Relaxed surfaces of SiCs4I3 (I-43m)

Miller indices refer to the conventional cell with roughly a = 15.0 Å. A slab's termination, or an adsorbate's site, needn't be the most stable one. Unless it was free, the lattice is the bulk crystal's, which may come from another functional.

A (100) slab (32 Cs, 24 I and 8 Si atoms), relaxed in r2SCAN with the first 32 atoms held:
64
Lattice="15.2223 0 0 0 15.2223 0 0 0 28.5153" pbc="T T F"
Si 6.752 6.752 11.312
Si 8.471 8.471 11.312
I 2.074 2.074 12.033
I 13.148 13.148 12.033
Cs 5.916 2.262 12.147
Cs 2.262 5.916 12.147
Cs 12.96 9.306 12.147
Cs 9.306 12.96 12.147
I 9.686 1.581 12.527
I 13.641 5.537 12.527
I 1.581 9.686 12.527
I 5.537 13.641 12.527
Cs 13.527 1.695 12.714
Cs 9.812 5.41 12.653
Cs 5.41 9.812 12.653
Cs 1.695 13.527 12.714
Cs 5.916 5.916 15.801
Cs 9.306 9.306 15.801
Cs 2.201 2.201 15.862
Cs 13.021 13.021 15.862
I 6.03 2.074 15.989
I 2.074 6.03 15.989
I 13.148 9.192 15.989
I 9.192 13.148 15.989
Cs 9.873 1.695 16.368
Cs 13.527 5.349 16.368
Cs 1.695 9.873 16.368
Cs 5.349 13.527 16.368
I 9.686 5.537 16.482
I 5.537 9.686 16.482
Si 14.363 0.86 17.204
Si 0.86 14.363 17.204
Cs 5.525 5.525 8.071
Cs 9.697 9.697 8.071
I 5.691 1.665 8.32
Cs 1.848 1.848 8.295
I 1.665 5.691 8.32
I 13.557 9.531 8.32
Cs 13.374 13.374 8.295
I 9.531 13.557 8.32
I 13.238 1.985 8.721
I 1.985 13.238 8.721
Cs 9.428 2.185 8.765
Cs 13.038 5.795 8.765
Cs 2.185 9.428 8.765
Cs 5.795 13.038 8.765
Si 8.474 6.748 9.612
Si 6.748 8.474 9.612
Si 0.863 0.863 18.903
Si 14.359 14.359 18.903
Cs 5.426 1.816 19.751
Cs 1.816 5.426 19.751
I 5.626 5.626 19.794
I 9.596 9.596 19.794
Cs 13.406 9.796 19.751
Cs 9.796 13.406 19.751
I 9.276 1.92 20.195
Cs 9.459 5.763 20.22
I 13.303 5.946 20.195
I 1.92 9.276 20.195
Cs 5.763 9.459 20.22
I 5.946 13.303 20.195
Cs 13.137 2.086 20.445
Cs 2.086 13.137 20.445

A (100) slab (32 Cs, 24 I and 8 Si atoms), relaxed in r2SCAN:
64
Lattice="15.2223 0 0 0 15.2223 0 0 0 29.8832" pbc="T T F"
I 5.462 5.462 9.022
I 9.76 9.76 9.022
Cs 5.297 1.587 9.099
Cs 1.587 5.297 9.099
Cs 13.635 9.925 9.099
Cs 9.925 13.635 9.099
Si 0.753 0.753 9.188
Si 14.469 14.469 9.188
I 9.03 2.179 9.379
Cs 12.738 2.484 9.351
I 13.044 6.193 9.379
I 2.179 9.03 9.379
Cs 2.484 12.738 9.351
I 6.193 13.044 9.379
Cs 9.203 6.02 9.922
Cs 6.02 9.203 9.922
Cs 1.623 1.623 12.827
Cs 5.342 5.342 12.828
Cs 9.881 9.881 12.828
Cs 13.599 13.599 12.827
I 5.498 1.542 12.891
I 1.542 5.498 12.891
I 13.68 9.724 12.891
I 9.724 13.68 12.891
I 13.03 2.193 13.215
Cs 9.246 2.253 13.23
Cs 12.969 5.976 13.23
Cs 2.253 9.246 13.23
I 2.193 13.03 13.215
Cs 5.976 12.969 13.23
Si 8.468 6.754 14.077
Si 6.754 8.468 14.077
Si 6.754 6.754 15.807
Si 8.468 8.468 15.807
I 2.193 2.193 16.669
Cs 5.976 2.253 16.653
Cs 2.253 5.976 16.653
Cs 12.969 9.246 16.653
Cs 9.246 12.969 16.653
I 13.03 13.03 16.669
I 9.724 1.542 16.992
I 13.68 5.498 16.992
I 1.542 9.724 16.992
I 5.498 13.68 16.992
Cs 13.599 1.623 17.056
Cs 9.881 5.342 17.055
Cs 5.342 9.881 17.055
Cs 1.623 13.599 17.056
Cs 6.02 6.02 19.962
Cs 9.203 9.203 19.962
I 6.193 2.179 20.504
Cs 2.484 2.484 20.532
I 2.179 6.193 20.504
I 13.044 9.03 20.504
Cs 12.738 12.738 20.532
I 9.03 13.044 20.504
Si 14.469 0.753 20.695
Si 0.753 14.469 20.695
Cs 9.925 1.587 20.784
Cs 13.635 5.297 20.784
Cs 1.587 9.925 20.784
Cs 5.297 13.635 20.784
I 9.76 5.462 20.861
I 5.462 9.76 20.861

A (310) slab (48 Cs, 36 I and 12 Si atoms), relaxed in r2SCAN with the first 58 atoms held:
96
Lattice="15.2223 0 0 -7.6112 24.0686 0 0 0 33.8804" pbc="T T F"
I -5.537 19.316 12.537
Cs 2.201 22.677 13.004
Cs 9.873 10.7 13.118
I 6.03 22.757 13.164
I 6.03 10.939 13.598
Cs -5.349 22.997 13.644
Cs 2.201 11.019 13.758
I 9.686 14.38 14.225
Cs -1.695 14.166 14.274
Cs 5.41 2.784 14.396
I 1.581 2.624 14.476
Cs 12.96 2.144 14.716
Si -0.86 23.525 14.7
I 2.074 14.692 14.849
Cs 5.916 14.525 14.991
Si 8.471 1.087 15.244
Cs 1.695 6.328 15.513
I 5.537 18.316 15.537
I 5.537 6.377 15.727
Cs 1.695 18.458 15.704
I -2.074 17.692 15.849
Cs 9.306 5.611 15.871
I 13.148 5.753 16.039
Cs 9.306 17.741 16.063
Si 0.86 22.981 16.331
Cs -1.695 9.544 16.585
I 9.686 9.377 16.727
Si 6.752 0.544 16.875
Cs 5.349 21.924 16.86
I -6.03 21.445 17.1
Cs -2.201 21.285 17.18
Cs 5.916 9.903 17.302
I 2.074 9.689 17.351
Cs 9.812 13.049 17.817
Cs 2.262 1.072 17.932
I -1.581 13.129 17.977
I 13.641 1.312 18.412
Cs 2.262 13.369 18.457
Cs 9.812 1.392 18.572
I 2.074 4.753 19.039
Cs 5.916 4.539 19.088
Cs 5.41 17.225 19.209
I 1.581 17.065 19.29
Si 6.752 13.898 19.514
Cs -2.262 16.585 19.529
I 9.686 5.065 19.663
Cs 13.527 4.897 19.805
Si 8.471 15.529 20.058
Cs 1.695 20.769 20.326
I -2.074 8.689 20.351
Cs 9.306 8.83 20.518
I 5.537 20.818 20.54
I 5.537 8.065 20.663
Cs -5.916 20.052 20.685
Cs 1.695 8.113 20.877
I -2.074 20.194 20.852
Si 8.471 13.354 21.145
Cs -1.695 23.985 21.398
I 5.808 8.491 8.501
Cs 1.797 8.561 8.508
Cs 9.971 8.66 8.938
Cs -2.263 12.673 9.43
I 9.2 12.257 9.534
Cs 5.476 11.95 9.945
Si -1.263 9.378 10.191
Si 0.473 10.982 10.729
Cs 9.455 15.892 10.824
I -1.943 16.159 10.873
Cs 1.742 15.252 11.118
I 5.602 15.511 11.117
Si 0.482 8.8 11.76
I 1.971 19.046 11.89
Cs 5.827 19.209 11.915
Cs 5.429 7.531 12.101
I 9.17 6.908 12.164
Cs 12.978 6.782 12.362
Si -1.211 10.428 12.391
Cs -1.743 19.609 12.563
Cs -2.16 12.212 21.61
I -5.489 23.879 21.621
Si 6.75 14.992 21.681
I 1.673 11.834 21.996
I 9.681 0.102 22.102
Cs 13.538 0.106 22.062
Cs 5.51 11.667 22.153
Cs 2.302 15.525 22.721
I -1.564 15.555 23.213
Cs 9.785 15.524 23.536
Cs 5.967 18.893 23.85
I 2.165 19.121 23.964
Cs -1.654 19.16 24.445
I -5.506 19.182 24.463
I -1.622 22.91 25.152
Cs -5.416 22.823 25.264
I 5.999 22.459 25.431
Cs 2.175 22.591 25.459

A (110) slab (16 Cs, 12 I and 4 Si atoms), relaxed in r2SCAN with the first 8 atoms held:
32
Lattice="13.1829 0 0 -4.3943 12.429 0 0 0 27.6728" pbc="T T F"
Si 8.292 11.727 12.518
Cs 5.7 8.061 13.7
Cs 10.095 4.26 13.886
Cs 0.651 10.937 13.886
I 7.306 1.615 14.1
I -0.913 7.427 14.1
I 3.481 4.924 14.236
Cs 1.271 1.797 14.415
Cs 1.208 1.708 8.218
I 3.463 4.898 8.47
Cs 5.704 8.067 8.94
Si 8.315 11.759 10.109
Cs 9.429 0.128 11.149
Cs -3.022 8.932 11.149
I 7.725 5.843 11.184
I 2.934 9.231 11.184
Si 1.501 0.022 11.349
Si -0.48 1.422 11.349
Cs 4.982 2.968 11.353
Cs 1.137 5.687 11.353
Cs 9.984 0.168 16.393
I 7.874 6.322 16.444
Cs -3.17 9.469 16.393
I 3.336 9.531 16.444
I 3.432 0.091 17.002
I -1.059 3.266 17.002
Cs 5.589 3.278 16.981
Cs 1.228 6.362 16.981
I 8.004 1.61 19.365
Cs 9.846 4.963 19.392
I -1.15 8.083 19.365
Cs 1.397 10.937 19.392

A (210) slab (48 Cs, 36 I and 12 Si atoms), relaxed in r2SCAN with the first 48 atoms held:
96
Lattice="15.2223 0 0 0 34.0382 0 0 0 29.0936" pbc="T T F"
Cs 1.695 12.35 12.019
Cs 13.021 3.855 12.127
I 9.192 4.024 12.071
I 5.537 12.467 12.205
Si 14.363 7.192 12.296
I 9.686 21.485 12.291
Cs 2.262 29.876 12.272
Cs 13.527 21.299 12.408
Cs 5.916 16.143 13.282
Cs 9.873 7.566 13.417
I 2.074 15.957 13.398
Si 6.752 30.25 13.394
I 13.148 24.975 13.485
I 1.581 33.418 13.619
Cs 5.41 33.587 13.562
I 5.537 24.313 13.706
Cs 9.306 25.092 13.671
Cs 12.96 32.909 13.789
I 6.03 7.735 13.926
Cs 1.695 24.331 13.924
Cs 13.527 16.397 14.042
Cs 2.201 7.792 14.096
I 9.686 16.178 14.06
Si 8.471 31.788 14.162
Si 8.471 29.481 14.931
I 9.686 11.053 15.033
Cs 2.201 19.439 14.998
Cs 13.527 10.834 15.051
Cs 1.695 2.899 15.169
I 6.03 19.495 15.167
Cs 12.96 28.36 15.305
Cs 9.306 2.139 15.423
I 5.537 2.917 15.388
Cs 5.41 27.681 15.531
I 1.581 27.851 15.475
I 13.148 2.255 15.609
I 2.074 11.273 15.695
Cs 9.873 19.665 15.676
Si 6.752 31.019 15.7
Cs 5.916 11.087 15.812
Cs 13.527 5.932 16.685
I 9.686 5.746 16.802
Si 14.363 20.038 16.797
Cs 2.262 31.392 16.821
I 5.537 14.764 16.889
I 9.192 23.206 17.023
Cs 13.021 23.376 16.966
Cs 1.695 14.88 17.075
Cs 2.215 5.983 8.219
I 9.316 31.684 8.216
I 6.11 6.057 8.416
Cs 13.227 31.539 8.371
Cs 5.541 31.873 8.5
I 1.805 31.801 8.801
Cs 9.986 5.976 8.898
Cs 13.217 9.752 9.935
Si 14.405 6.407 10.014
I 5.251 1.165 10.099
I 9.384 9.499 10.076
I 9.721 26.265 10.076
Cs 13.684 26.362 10.093
I 12.77 0.569 10.336
Cs 1.364 1.273 10.292
Cs 5.526 9.16 10.42
I 2.297 26.479 10.687
Si 0.906 7.927 10.821
Cs 8.978 0.269 10.92
Cs 6.072 27.065 11.069
Cs 9.816 29.738 11.483
Si 0.863 5.621 11.583
I 1.99 21.267 11.657
I 13.632 29.75 11.711
Cs 5.291 4.568 11.845
Cs 5.904 21.221 11.768
Cs 9.417 12.927 11.855
I 13.236 13.082 11.959
I 13.241 14.156 17.148
Cs 9.423 14.301 17.232
I 13.719 31.533 17.213
Cs 5.896 6.008 17.289
Cs 5.283 22.662 17.271
I 2.014 5.89 17.459
Si 0.853 21.629 17.5
Cs 9.874 31.557 17.463
Cs 8.673 26.866 18.152
Si 0.911 19.334 18.282
Cs 1.057 25.542 18.588
Cs 5.592 18.064 18.673
I 12.462 26.706 18.702
I 4.866 26.064 18.917
I 9.427 17.723 19.028
Si 14.403 20.846 19.081
Cs 13.245 17.479 19.175
Cs 10.059 21.257 20.179
I 6.164 21.163 20.679
Cs 2.267 21.262 20.861
